Relaxed structures: Fm-3m NaF(100) on Fm-3m CaO(100)

9 cells of NaF(100) on 8 of CaO(100), with [01-1] along [001]; the film is strained by −0.6% and −0.6% in the plane and +0.4% along its normal. The learned potential PET-MAD placed the film on the substrate, for up to three pairs of terminations. DFT then relaxed up to 6 Å on each side of the interface, with the rest of the substrate held and the rest of the film rigid, and the same atoms of each slab alone.

The interface (64 Ca, 72 F, 72 Na and 64 O atoms), relaxed in r2SCAN+rVV10:
272
Lattice="6.7783 6.7783 0 -6.7783 6.7783 0 0 0 50.4" pbc="T T F"
O -0.001 3.386 7.438
Ca -1.694 5.081 7.407
Ca 1.696 5.081 7.407
O -3.39 6.775 7.438
O -0.001 6.775 7.438
O 3.389 6.775 7.438
Ca -5.083 8.47 7.407
Ca -1.694 8.47 7.407
Ca 1.696 8.47 7.407
Ca 5.085 8.47 7.407
O -3.39 10.165 7.438
O -0.001 10.165 7.438
O 3.389 10.165 7.438
Ca -1.694 11.859 7.407
Ca 1.696 11.859 7.407
O -0.001 13.554 7.438
O -1.695 1.694 9.782
O 1.694 1.694 9.782
Ca -3.388 3.388 9.772
Ca 0.001 3.388 9.772
O -5.085 5.084 9.782
O -1.695 5.084 9.782
O 1.694 5.084 9.782
O 5.083 5.084 9.782
Ca -6.778 6.777 9.772
Ca -3.389 6.777 9.772
Ca 0.001 6.777 9.772
Ca 3.39 6.777 9.772
O -1.695 8.473 9.782
O 1.694 8.473 9.782
Ca -3.388 10.166 9.772
Ca 0.001 10.166 9.772
O 0 0 12.164
Ca -1.695 1.695 12.164
Ca 1.695 1.695 12.164
O -3.389 3.389 12.164
O 0 3.389 12.164
O 3.389 3.389 12.164
Ca -5.084 5.084 12.164
Ca -1.695 5.084 12.164
Ca 1.695 5.084 12.164
Ca 5.084 5.084 12.164
O -3.389 6.778 12.164
O 0 6.778 12.164
O 3.389 6.778 12.164
Ca -1.695 8.473 12.164
Ca 1.695 8.473 12.164
O 0 10.168 12.164
Ca 0 0 14.561
O -1.695 1.695 14.561
O 1.695 1.695 14.561
Ca -3.389 3.389 14.561
Ca 0 3.389 14.561
Ca 3.389 3.389 14.561
O -5.084 5.084 14.561
O -1.695 5.084 14.561
O 1.695 5.084 14.561
O 5.084 5.084 14.561
Ca -3.389 6.778 14.561
Ca 0 6.778 14.561
Ca 3.389 6.778 14.561
O -1.695 8.473 14.561
O 1.695 8.473 14.561
Ca 0 10.168 14.561
O 0 0 16.957
Ca -1.695 1.695 16.957
Ca 1.695 1.695 16.957
O -3.389 3.389 16.957
O 0 3.389 16.957
O 3.389 3.389 16.957
Ca -5.084 5.084 16.957
Ca -1.695 5.084 16.957
Ca 1.695 5.084 16.957
Ca 5.084 5.084 16.957
O -3.389 6.778 16.957
O 0 6.778 16.957
O 3.389 6.778 16.957
Ca -1.695 8.473 16.957
Ca 1.695 8.473 16.957
O 0 10.168 16.957
Ca 0 0 19.354
O -1.695 1.695 19.354
O 1.695 1.695 19.354
Ca -3.389 3.389 19.354
Ca 0 3.389 19.354
Ca 3.389 3.389 19.354
O -5.084 5.084 19.354
O -1.695 5.084 19.354
O 1.695 5.084 19.354
O 5.084 5.084 19.354
Ca -3.389 6.778 19.354
Ca 0 6.778 19.354
Ca 3.389 6.778 19.354
O -1.695 8.473 19.354
O 1.695 8.473 19.354
Ca 0 10.168 19.354
Ca 1.696 1.698 21.721
O -3.384 3.397 21.747
Ca -1.69 5.086 21.737
Ca 1.695 5.108 21.745
Ca 5.08 5.084 21.736
O -0.006 6.774 21.742
O 3.397 6.775 21.743
Ca -1.67 8.473 21.743
Ca 5.06 8.473 21.741
O -0.004 10.176 21.746
Ca 1.695 11.839 21.739
O 0.006 3.381 21.752
O -6.769 6.785 21.755
O -3.398 6.785 21.755
Ca 1.694 8.469 21.766
O -3.395 10.16 21.752
O 1.696 1.7 24.12
Ca -3.372 3.41 24.13
Ca 0.006 3.377 24.064
O -1.69 5.085 24.066
O 1.695 5.101 24.079
O 5.08 5.083 24.066
Ca -6.767 6.786 24.057
Ca -3.401 6.785 24.059
Ca 3.411 6.764 24.148
O -1.676 8.475 24.083
O 1.694 8.471 24.072
O 5.065 8.476 24.087
Ca -3.395 10.157 24.064
Ca -0.016 10.19 24.135
O 1.696 11.844 24.094
Ca -0.019 6.764 24.15
Na 1.724 1.831 26.765
F -2.835 4.053 26.839
F -0.493 6.393 26.787
F 3.94 6.393 26.79
F -0.494 10.83 26.826
Na 1.723 6.329 26.934
Na -0.572 8.608 26.915
Na 4.028 8.607 26.899
Na 1.724 10.926 26.876
F -0.498 1.853 26.975
Na -0.566 4.138 26.987
F 1.728 4.062 27.001
Na 4.019 4.139 26.98
Na -2.759 6.335 27.009
Na 6.212 6.333 27.013
F -5.049 6.391 26.967
F -2.83 8.633 26.982
F 1.728 8.631 27.078
Na -0.509 1.848 29.236
Na -2.817 4.075 29.23
F -0.559 4.128 29.233
Na 1.728 4.073 29.24
F 4.012 4.13 29.232
F -2.766 6.339 29.235
F 1.724 6.342 29.241
F 6.219 6.338 29.235
Na -5.051 6.381 29.235
Na -0.513 6.376 29.244
Na 3.963 6.379 29.245
Na -2.818 8.627 29.237
F -0.555 8.611 29.238
F 4.008 8.611 29.237
Na -0.511 10.854 29.233
F 1.724 10.904 29.237
F 1.725 1.835 29.27
Na 1.728 8.628 29.255
F -0.533 1.841 31.537
Na 1.725 1.839 31.545
F -2.795 4.097 31.534
Na -0.536 4.101 31.533
F 1.726 4.1 31.537
Na 3.988 4.102 31.533
F -5.052 6.359 31.537
Na -2.792 6.357 31.533
F -0.532 6.361 31.54
Na 1.725 6.356 31.539
F 3.983 6.362 31.54
Na 6.244 6.357 31.533
F -2.793 8.62 31.537
Na -0.538 8.618 31.538
F 1.726 8.62 31.538
Na 3.99 8.619 31.537
F -0.532 10.876 31.535
Na 1.725 10.883 31.537
Na -0.534 1.841 33.833
F 1.726 1.841 33.833
Na -2.793 4.1 33.833
F -0.534 4.1 33.833
Na 1.726 4.1 33.833
F 3.985 4.1 33.833
Na -5.053 6.36 33.833
F -2.793 6.36 33.833
Na -0.534 6.36 33.833
F 1.726 6.36 33.833
Na 3.985 6.36 33.833
F 6.245 6.36 33.833
Na -2.793 8.619 33.833
F -0.534 8.619 33.833
Na 1.726 8.619 33.833
F 3.985 8.619 33.833
Na -0.534 10.879 33.833
F 1.726 10.879 33.833
F -0.534 1.841 36.116
Na 1.726 1.841 36.116
F -2.793 4.1 36.116
Na -0.534 4.1 36.116
F 1.726 4.1 36.116
Na 3.985 4.1 36.116
F -5.053 6.36 36.116
Na -2.793 6.36 36.116
F -0.534 6.36 36.116
Na 1.726 6.36 36.116
F 3.985 6.36 36.116
Na 6.245 6.36 36.116
F -2.793 8.619 36.116
Na -0.534 8.619 36.116
F 1.726 8.619 36.116
Na 3.985 8.619 36.116
F -0.534 10.879 36.116
Na 1.726 10.879 36.116
Na -0.534 1.841 38.399
F 1.726 1.841 38.399
Na -2.793 4.1 38.399
F -0.534 4.1 38.399
Na 1.726 4.1 38.399
F 3.985 4.1 38.399
Na -5.053 6.36 38.399
F -2.793 6.36 38.399
Na -0.534 6.36 38.399
F 1.726 6.36 38.399
Na 3.985 6.36 38.399
F 6.245 6.36 38.399
Na -2.793 8.619 38.399
F -0.534 8.619 38.399
Na 1.726 8.619 38.399
F 3.985 8.619 38.399
Na -0.534 10.879 38.399
F 1.726 10.879 38.399
F -0.527 1.845 40.691
Na 1.732 1.845 40.698
F -2.787 4.104 40.691
Na -0.528 4.104 40.698
F 1.732 4.104 40.691
Na 3.991 4.104 40.698
F -5.046 6.364 40.691
Na -2.787 6.364 40.698
F -0.527 6.364 40.691
Na 1.732 6.364 40.698
F 3.992 6.364 40.691
Na 6.25 6.364 40.698
F -2.787 8.623 40.691
Na -0.528 8.623 40.698
F 1.732 8.623 40.691
Na 3.991 8.623 40.698
F -0.527 10.883 40.691
Na 1.732 10.882 40.698
Na -0.534 1.84 42.977
F 1.726 1.84 43.013
Na -2.793 4.099 42.977
F -0.533 4.1 43.013
Na 1.726 4.099 42.977
F 3.986 4.1 43.013
Na -5.053 6.359 42.977
F -2.792 6.359 43.013
Na -0.534 6.359 42.977
F 1.727 6.359 43.013
Na 3.985 6.359 42.977
F 6.245 6.359 43.013
Na -2.793 8.618 42.977
F -0.533 8.619 43.013
Na 1.726 8.618 42.977
F 3.986 8.619 43.013
Na -0.534 10.877 42.977
F 1.726 10.878 43.013

The strained slab of Fm-3m NaF(100) alone (72 F and 72 Na atoms), relaxed in r2SCAN+rVV10:
144
Lattice="6.7783 6.7783 0 -6.7783 6.7783 0 0 0 30.24" pbc="T T F"
F -0.532 1.84 7.091
Na 1.727 1.84 7.107
F -2.792 4.099 7.09
Na -0.532 4.101 7.108
F 1.727 4.099 7.091
Na 3.987 4.099 7.106
F -5.051 6.359 7.091
Na -2.792 6.359 7.108
F -0.532 6.359 7.093
Na 1.727 6.359 7.108
F 3.987 6.359 7.091
Na 6.246 6.359 7.108
F -2.792 8.618 7.09
Na -0.533 8.618 7.108
F 1.727 8.619 7.091
Na 3.987 8.618 7.106
F -0.532 10.878 7.091
Na 1.727 10.878 7.107
Na -0.533 1.841 9.393
F 1.727 1.841 9.397
Na -2.792 4.101 9.392
F -0.533 4.1 9.397
Na 1.726 4.1 9.393
F 3.986 4.1 9.396
Na -5.052 6.36 9.392
F -2.792 6.36 9.397
Na -0.532 6.359 9.398
F 1.727 6.36 9.397
Na 3.986 6.359 9.393
F 6.245 6.36 9.397
Na -2.793 8.619 9.391
F -0.533 8.62 9.397
Na 1.727 8.619 9.392
F 3.986 8.619 9.396
Na -0.533 10.879 9.393
F 1.727 10.879 9.396
F -0.533 1.841 11.691
Na 1.726 1.841 11.691
F -2.793 4.1 11.691
Na -0.533 4.1 11.692
F 1.726 4.1 11.691
Na 3.986 4.1 11.692
F -5.052 6.36 11.691
Na -2.793 6.359 11.692
F -0.533 6.36 11.691
Na 1.726 6.36 11.692
F 3.986 6.359 11.691
Na 6.246 6.359 11.692
F -2.793 8.619 11.691
Na -0.534 8.62 11.691
F 1.726 8.619 11.691
Na 3.985 8.618 11.691
F -0.533 10.879 11.691
Na 1.726 10.878 11.691
Na -0.533 1.841 13.985
F 1.726 1.841 13.985
Na -2.793 4.1 13.985
F -0.533 4.1 13.985
Na 1.726 4.1 13.985
F 3.986 4.1 13.985
Na -5.052 6.36 13.985
F -2.793 6.36 13.985
Na -0.533 6.36 13.985
F 1.726 6.36 13.985
Na 3.986 6.36 13.985
F 6.245 6.36 13.985
Na -2.793 8.619 13.985
F -0.533 8.619 13.985
Na 1.726 8.619 13.985
F 3.986 8.619 13.985
Na -0.533 10.879 13.985
F 1.726 10.879 13.985
F -0.533 1.841 16.269
Na 1.726 1.841 16.269
F -2.793 4.1 16.269
Na -0.533 4.1 16.269
F 1.726 4.1 16.269
Na 3.986 4.1 16.269
F -5.052 6.36 16.269
Na -2.793 6.36 16.269
F -0.533 6.36 16.269
Na 1.726 6.36 16.269
F 3.986 6.36 16.269
Na 6.245 6.36 16.269
F -2.793 8.619 16.269
Na -0.533 8.619 16.269
F 1.726 8.619 16.269
Na 3.986 8.619 16.269
F -0.533 10.879 16.269
Na 1.726 10.879 16.269
Na -0.533 1.841 18.552
F 1.726 1.841 18.552
Na -2.793 4.1 18.552
F -0.533 4.1 18.552
Na 1.726 4.1 18.552
F 3.986 4.1 18.552
Na -5.052 6.36 18.552
F -2.793 6.36 18.552
Na -0.533 6.36 18.552
F 1.726 6.36 18.552
Na 3.986 6.36 18.552
F 6.245 6.36 18.552
Na -2.793 8.619 18.552
F -0.533 8.619 18.552
Na 1.726 8.619 18.552
F 3.986 8.619 18.552
Na -0.533 10.879 18.552
F 1.726 10.879 18.552
F -0.527 1.845 20.844
F -2.786 4.104 20.844
F 1.733 4.104 20.844
F -5.046 6.364 20.844
F -0.527 6.364 20.844
F 3.992 6.364 20.844
F -2.786 8.623 20.844
F 1.733 8.623 20.844
F -0.527 10.883 20.844
Na 1.732 1.845 20.851
Na -0.528 4.104 20.851
Na 3.991 4.104 20.851
Na -2.787 6.364 20.851
Na 1.732 6.364 20.851
Na 6.251 6.364 20.851
Na -0.527 8.623 20.851
Na 3.991 8.623 20.851
Na 1.732 10.882 20.851
Na -0.533 1.84 23.129
Na -2.793 4.099 23.129
Na 1.726 4.099 23.129
Na -5.052 6.359 23.129
Na -0.533 6.359 23.129
Na 3.985 6.359 23.129
Na -2.793 8.618 23.129
Na 1.726 8.618 23.129
Na -0.533 10.877 23.129
F 1.727 1.84 23.165
F -0.533 4.1 23.165
F 3.986 4.1 23.165
F -2.792 6.359 23.165
F 1.727 6.359 23.165
F 6.246 6.359 23.165
F -0.533 8.619 23.165
F 3.986 8.619 23.165
F 1.727 10.878 23.165
